Relaxed structures: amorphous As27Ge18Te39.6Se15.4

A learned potential made each cell by melting and quenching, and set its density. DFT then relaxed only the atoms.

A cell of the glass (As22Ge15Se12Te32), relaxed in r2SCAN-D3:
81
Lattice="13.7749 0 0 0 13.7749 0 0 0 13.7749" pbc="T T T"
As 8.048 11.819 0.015
Te 2.828 4.361 0.625
As 13.712 8.556 0.846
Ge 3.774 6.802 0.856
Te 2.015 0.294 1.056
Te 6.116 10.587 1.277
Te 2.46 9.025 1.403
Se 10.272 1.329 1.598
As 5.208 1.001 1.69
As 8.945 4.93 1.678
Ge 6.459 4.441 1.938
Te 12.858 10.818 1.899
Te 9.443 12.001 2.673
Te 5.598 6.881 2.819
As 10.809 7.958 2.777
Ge 5.684 12.594 2.901
As 9.49 2.965 3.124
Se 6.549 2.387 3.261
Se 9.22 6.311 3.658
Te 13.626 1.986 3.789
Te 11.862 4.133 3.957
Te 1.746 5.976 4.022
Ge 9.716 9.788 4.069
Te 3.515 3.898 4.209
Se 12.721 7.718 4.263
As 3.741 11.898 4.331
As 7.679 13.047 4.307
Ge 13.114 10.106 4.454
Ge 3.588 7.856 4.564
Te 3.216 0.703 4.989
Se 7.677 9.159 5.05
Se 11.162 10.779 5.688
Ge 1.253 11.22 5.785
Ge 12.849 1.24 6.132
As 7.511 11.302 6.119
Te 10.28 1.09 6.193
Se 7.075 4.446 6.359
Ge 4.685 4.73 6.368
As 10.592 3.811 6.569
Te 4.916 11.146 6.554
Se 4.458 7.015 6.715
Te 10.849 6.892 7.148
Te 1.218 9.013 7.245
Se 0.144 13.238 7.257
As 0.522 5.532 7.509
Te 6.486 0.516 7.638
As 3.836 0.762 7.611
Te 12.799 3.372 7.953
Ge 7.133 2.987 8.233
Ge 3.796 3.28 8.172
As 10.299 12.333 8.803
As 12.984 7.212 8.9
Te 9.4 3.55 9.379
Ge 9.713 6.232 9.384
Te 1.996 4.68 9.489
Se 4.683 9.023 9.471
Ge 2.373 9.481 9.59
Te 12.446 13.613 9.6
Se 10.93 10.159 9.782
Se 7.892 7.598 10.025
Te 5.484 3.548 10.109
As 1.652 11.786 10.109
As 9.065 13.539 10.564
Te 1.965 1.377 11.046
Te 11.755 6.036 10.961
Te 7.311 11.552 11.041
Ge 9.048 9.481 11.059
As 3.492 13.019 11.22
Te 1.362 7.676 11.252
Te 4.888 9.634 11.954
As 13.358 9.348 12.293
As 0.593 11.611 12.304
Te 11.18 13.632 12.335
Te 5.402 6.643 12.604
Ge 0.164 0.867 12.998
As 10.575 2.382 13.215
Te 6.549 0.491 13.329
As 2.8 11.988 13.442
Te 12.993 3.32 13.508
As 5.259 4.023 13.55
Te 9.607 9.22 13.514

A cell of the glass (As22Ge14Se13Te32), relaxed in r2SCAN-D3:
81
Lattice="13.7858 0 0 0 13.7858 0 0 0 13.7858" pbc="T T T"
Te 4.277 2.242 0.128
Se 7.517 4.749 0.066
As 5.209 9.359 0.43
Te 12.169 7.975 0.594
As 8.986 10.749 0.649
As 0.248 2.119 0.744
Ge 12.984 5.589 1.223
Te 10.827 3.907 1.356
As 8.815 8.331 1.373
Se 1.579 8.688 1.4
As 3.217 10.399 1.559
Te 7.594 0.875 1.674
Te 4.517 5.803 2.133
As 7.244 11.435 2.282
Se 2.72 13.654 2.474
As 3.766 2.034 2.706
Ge 2.336 7.03 2.949
Te 6.684 8.842 2.892
Te 11.377 11.378 2.872
As 9.76 1.008 3.125
Te 0.207 5.657 3.627
As 5.89 1.122 3.707
Te 10.088 5.256 3.686
Ge 3.204 10.271 4.046
As 8.996 11.16 4.047
Ge 9.058 2.971 4.526
Te 6.53 3.532 4.452
Ge 1.519 13.518 4.543
Te 13.041 0.985 4.584
Se 1.126 11.216 4.799
Se 2.914 8.105 4.997
Se 5.109 11.38 5.023
As 9.362 13.387 5.13
As 11.731 12.553 5.234
Te 6.504 7.241 6.045
Ge 12.159 4.136 6.079
Se 2.835 0.747 6.252
Se 11.4 6.444 6.391
Se 3.221 4.863 6.532
Ge 4.264 12.715 6.824
Te 9.915 2.677 7.023
Te 10.201 9.791 7.093
Ge 8.26 4.996 7.276
Se 6.194 0.079 7.49
As 7.769 11.908 7.531
As 4.718 9.456 7.732
Ge 5.126 5.772 7.773
Ge 8.083 8.55 7.861
Te 13.505 3.356 8.387
Ge 1.791 4.967 8.415
Se 3.223 11.312 8.417
Se 6.372 3.936 8.514
Ge 11.372 7.375 8.637
Te 0.823 7.398 8.671
Te 11.367 13.686 8.663
As 6.679 10.192 9.025
Te 12.743 11.322 9.131
Te 8.843 6.614 9.449
Ge 9.082 12.707 9.5
Te 4.544 7.557 9.631
Ge 12.306 5.306 9.94
Te 3.086 4.191 10.569
Se 5.487 -0.001 10.675
Te 1.988 1.549 10.719
Te 7.903 0.762 10.923
Te 9.821 10.738 11.029
As 0.378 6.497 11.131
Te 0.783 11.913 11.111
Te 10.728 3.679 11.464
Te 12.054 8.086 11.519
Te 3.933 10.16 11.931
As 6.407 6.375 12.401
As 7.577 10.417 12.421
As 8.235 8.042 12.748
Te 4.727 12.687 12.849
Te 12.162 0.959 13.053
As 9.755 5.444 13.21
As 2.109 0.868 13.271
Te 0.808 4.394 13.396
Te 13.127 12.167 13.478
As 4.349 7.105 13.656

A cell of the glass (As22Ge15Se12Te32), relaxed in r2SCAN-D3:
81
Lattice="13.7749 0 0 0 13.7749 0 0 0 13.7749" pbc="T T T"
Te 1.077 10.409 0.163
As 10.878 0.381 0.399
Te 11.39 11.595 0.402
Ge 3.573 10.694 0.735
As 5.157 4.561 1.171
As 6.884 6.361 1.373
Te 6.604 2.17 1.541
Ge 0.419 5.59 1.475
Se 12.308 7.063 1.492
Te 7.615 10.13 1.816
Ge 8.913 0.48 1.9
Te 2.648 6.836 1.9
As 2.112 0.49 2.135
As 8.959 5.245 2.103
Te 13.429 1.369 2.991
As 5.196 12.765 3.079
As 3.665 10.768 3.217
Te 1.348 11.957 3.234
Ge 8.652 12.112 3.156
Ge 0.064 3.902 3.273
As 7.881 3.523 3.513
Se 3.845 0.882 3.808
Ge 12.049 6.923 3.849
Te 6.283 7.299 3.812
Te 11.156 11.619 3.929
Te 9.717 1.75 4.021
As 5.137 5.005 4.259
As 2.91 6.056 4.417
Se 2.094 3.804 4.462
Se 11.921 4.614 4.47
Se 10.012 7.952 4.535
Te 6.878 12.332 5.092
Te 0.139 8.06 5.17
Ge 2.248 13.253 6.313
Se 9.276 4.852 6.423
Te 10.544 11.198 6.626
Te 5.485 2.14 6.684
As 5.001 4.733 6.711
Ge 10.301 7.025 6.724
As 12.583 1.086 6.802
Se 0.725 11.4 6.951
Te 6.68 8.091 7.293
Ge 7.207 5.527 7.373
As 12.765 7.017 7.397
As 0.973 5.5 7.555
Ge 12.545 12.541 7.642
Te 1.198 1.49 7.739
Te 4.388 12.978 8.011
Te 9.22 0.908 8.102
Se 4.29 10.384 8.062
Te 2.271 7.68 8.314
As 11.375 2.282 8.621
Ge 7.095 2.345 8.743
Ge 13.643 9.065 8.772
As 10.37 8.212 8.914
Se 0.619 4.367 9.639
Se 7.354 4.566 9.558
Te 8.375 11.347 9.679
Te 11.143 5.963 9.889
As 6.223 7.836 9.864
Ge 8.434 8.816 10.299
As 5.066 9.987 10.306
Te 12.279 12.351 10.272
Te 5.972 1.05 10.719
Te 12.603 1.252 10.74
As 1.362 5.947 11.301
Te 13.29 7.866 11.294
As 1.537 9.861 11.423
As 3.514 8.394 11.497
Te 3.64 2.301 11.605
Te 2.357 13.559 11.752
Te 9.305 0.506 12.068
As 7.685 12.152 12.068
Te 5.629 4.867 12.419
Se 9.389 8.482 12.471
Ge 7.544 2.82 12.869
Te 0.346 4.228 13.048
Se 4.828 8.945 13.491
Ge 9.03 10.611 13.462
Te 9.743 4.146 13.665
Te 4.296 13.097 13.713

A cell of the glass (As22Ge14Se13Te32), relaxed in r2SCAN-D3:
81
Lattice="13.7858 0 0 0 13.7858 0 0 0 13.7858" pbc="T T T"
Ge 2.107 12.668 0.151
Te 3.91 5.411 0.353
Ge 7.464 7.05 0.502
Se 3.283 1.035 0.611
Te 9.668 1.383 0.631
Ge 8.354 3.526 1.305
Te 9.88 7.481 1.301
Te 13.433 9.733 1.311
Te 0.31 3.323 2.024
Se 6.203 2.486 2.222
As 1.509 11.565 2.28
Se 6.042 6.979 2.442
As 6.785 0.063 2.742
Te 7.313 10.607 2.76
Se 3.412 10.446 2.908
Te 11.229 12.305 2.852
Te 0.576 0.417 3.009
As 10.518 1.024 3.098
Te 9.41 5.21 3.051
As 0.895 8.274 3.102
Te 12.786 6.502 3.603
As 7.72 8.119 3.769
As 4.614 13.506 3.95
Te 3.704 5.171 4.418
As 9.142 11.645 4.363
As 8.519 0.289 4.485
Ge 5.575 3.317 4.512
Te 0.211 9.934 5.036
As 1.507 3.979 5.18
Te 8.06 3.653 5.406
Se 0.973 0.044 5.492
As 5.247 11.611 5.476
As 4.847 1.354 5.762
Te 11.988 2.818 5.785
Ge 2.462 1.851 6.016
Te 6.271 7.988 6.035
Se 10.273 7.964 5.956
Ge 12.688 7.488 6.123
As 2.552 9.507 6.181
Ge 7.131 5.663 6.891
As 3.285 11.729 7.067
Te 7.162 12.485 7.107
As 12.554 4.702 7.546
As 1.291 4.739 7.612
As 11.059 1.432 7.886
Te 5.123 4.216 7.859
Se 1.266 8.899 8.14
Se 11.672 11.253 8.2
Ge 9.928 7.673 8.269
Te 1.89 2.328 8.521
Se 4.681 10.494 8.637
Se 8.662 5.673 8.7
As 5.722 0.226 8.751
Te 12.805 13.45 8.777
Te 6.761 2.57 9.359
As 12.302 2.991 9.381
Te 12.17 7.373 9.546
Te 8.372 9.34 9.468
Ge 2.999 9.176 9.715
Te 4.067 6.841 10.128
Ge 10.209 11.038 10.088
Te 9.31 13.45 10.534
Te 3.015 13.695 10.637
As 6.764 12.791 10.704
Te 10.362 3.86 10.916
As 1.754 10.228 11.585
Te 1.391 3.663 11.688
Ge 4.054 4.076 11.757
As 10.931 7.658 11.913
Ge 4.373 1.549 12.215
As 3.6 11.717 12.233
Te 11.294 10.242 12.342
Se 6.48 0.456 12.624
Ge 4.243 7.482 12.636
Te 13.12 6.552 12.944
Te 6.411 8.937 12.903
Te 7.565 4.759 12.962
Te 11.771 4.101 13.289
Se 2.251 8.636 13.279
Se 0.032 13.724 13.3
Ge 1.122 2.073 13.718

A cell of the glass (As22Ge15Se12Te32), relaxed in r2SCAN-D3:
81
Lattice="13.7749 0 0 0 13.7749 0 0 0 13.7749" pbc="T T T"
As 2.325 3.824 0.3
Ge 9.935 3.572 0.388
Ge 2.248 9.095 0.484
As 4.434 2.573 0.795
Se 10.35 11.509 0.837
Te 9.491 1.088 0.851
Te 12.427 3.771 0.997
Se 8.628 5.238 1.497
As 11.517 9.523 1.522
Ge 12.133 1.119 1.75
As 13.404 10.962 2.29
Te 2.136 5.369 2.385
Se 1.792 1.487 2.529
Se 1.416 9.373 2.698
As 7.298 10.696 3.198
Te 6.392 13.168 3.26
As 10.106 5.521 3.365
As 4.057 12.012 3.35
Te 4.644 7.849 3.774
Ge 1.489 3.408 3.975
Te 8.834 7.767 3.995
As 10.986 9.288 3.994
Ge 2.954 0.285 4.231
Te 9.61 11.484 4.434
Te 9.366 1.612 4.762
Te 12.836 3.56 4.804
Te 12.523 13.359 5.003
As 6.131 9.639 5.206
Te 4.715 1.835 5.343
Te 8.77 4.256 5.33
Se 0.993 6.768 5.628
As 4.613 11.537 5.695
As 3.109 3.841 5.803
Ge 3.092 7.934 5.823
Te 2.327 10.393 6.226
Te 1.219 13.644 6.158
Te 11.326 7.548 6.842
Ge 8.208 10.607 6.924
As 10.43 0.472 6.986
As 13.421 2.483 7.162
As 0.015 8.201 7.34
As 6.287 7.134 7.638
Te 7.809 13.233 7.654
Se 1.818 3.435 7.789
Se 3.933 6.861 7.77
Ge 10.402 9.705 8.13
Te 6.265 3.513 8.285
Te 12.492 11.301 8.333
As 12.179 4.189 8.45
Te 9.926 2.744 8.567
Se 9.047 6.215 9.037
Te 3.813 13.326 9.077
Te 6.635 9.369 9.155
Se 13.424 6.929 9.384
As 6.699 5.694 9.595
Ge 9.064 8.467 9.873
Te 2.686 9.585 9.894
Te 1.235 13.516 10.08
Ge 0.507 10.971 10.242
Ge 7.164 12.434 10.201
Te 4.754 1.797 10.658
Se 2.837 5.497 10.713
Ge 1.525 7.459 10.707
Te 13.078 3.259 10.769
Se 9.553 12.101 10.917
As 10.687 2.146 11.138
As 7.196 0.958 11.253
Se 9.546 4.152 11.889
As 12.839 10.221 12.111
Te 9.175 8.231 12.461
Te 5.918 4.073 12.821
Ge 8.947 10.81 12.785
Ge 3.729 5.46 12.903
Te 0.146 7.957 12.96
As 4.038 0.639 13.068
Te 13.391 0.426 13.204
Te 6.406 11.223 13.269
Te 2.719 11.478 13.435
As 6.453 0.109 13.505
Te 4.447 7.787 13.758
Ge 0.156 11.753 13.75

A cell of the glass (As22Ge15Se13Te33), relaxed in r2SCAN-D3:
83
Lattice="13.899 0 0 0 13.899 0 0 0 13.899" pbc="T T T"
Te 7.544 11.779 0.234
Te 8.496 7.905 0.331
Te 6.046 1.622 0.358
Te 0.069 7.783 0.714
Se 1.682 0.897 0.97
Te 2.835 10.914 0.953
Ge 0.857 12.543 1.159
As 8.895 3.676 1.273
Se 11.512 10.182 1.324
As 3.554 6.262 1.359
As 3.091 3.79 1.489
Ge 6.717 4.755 1.723
Ge 9.469 11.365 1.902
As 10.885 4.999 1.979
Te 12.436 2.907 2.344
Te 10.113 13.816 2.434
As 5.207 2.994 2.509
As 13.369 12.178 3.219
Te 6.51 6.87 3.337
As 2.168 6.587 3.408
Te 5.875 12.733 3.733
Te 1.018 10.128 3.806
Te 3.424 0.201 3.9
Se 8.597 10.352 3.913
Te 2.253 4.055 4.056
Te 8.589 3.181 4.315
Se 4.356 9.246 4.849
As 4.154 6.859 4.859
Te 0.36 0.03 4.973
As 10.66 10.999 5.002
As 9.851 13.361 5.013
Ge 7.922 5.436 5.17
Se 9.723 6.947 5.549
Se 13.553 8.938 5.648
Te 11.709 1.054 5.814
Te 13.07 4.358 5.888
Ge 5.942 13.156 6.289
Te 3.989 0.919 6.611
Se 6.379 5.386 6.995
Ge 10.968 5.506 6.977
Se 2.359 6.276 7.035
Ge 3.936 9.92 7.104
Se 2.207 11.545 7.162
Te 7.92 0.483 7.466
Te 10.162 10.448 7.529
Ge 0.321 10.152 7.602
Se 5.909 11.148 7.644
Ge 0.2 5.646 7.888
As 9.668 3.705 8.063
Te 12.354 11.823 8.345
Se 12.203 6.988 8.445
Ge 3.114 7.979 8.553
As 7.664 4.839 8.946
As 6.549 8.261 9.145
Te 5.986 1.421 9.204
Se 2.319 2.504 9.351
Te 8.761 7.105 9.807
Te 1.029 8.836 9.781
Te 12.68 2.349 9.869
Ge 0.665 4.142 9.866
As 10.775 4.069 10.243
Te 4.667 6.712 10.183
As 6.693 10.277 10.6
Te 2.672 12.909 10.726
Te 6.647 13.768 11.4
As 2.418 1.453 11.532
As 9.002 2.804 11.471
Se 10.352 10.094 11.583
Te 4.535 9.925 11.993
Te 1.096 4.728 12.445
Ge 8.138 9.843 12.488
Te 4.627 3.324 12.622
As 12.512 6.987 12.632
As 4.353 12.479 12.678
Te 10.324 1.026 12.8
Ge 0.305 1.103 12.884
As 8.97 4.832 12.88
Te 13.048 12.657 13.073
Te 6.07 5.694 13.224
As 2.204 7.007 13.255
As 11.383 4.906 13.44
Ge 10.851 8.688 13.445
Ge 12.31 2.549 13.647
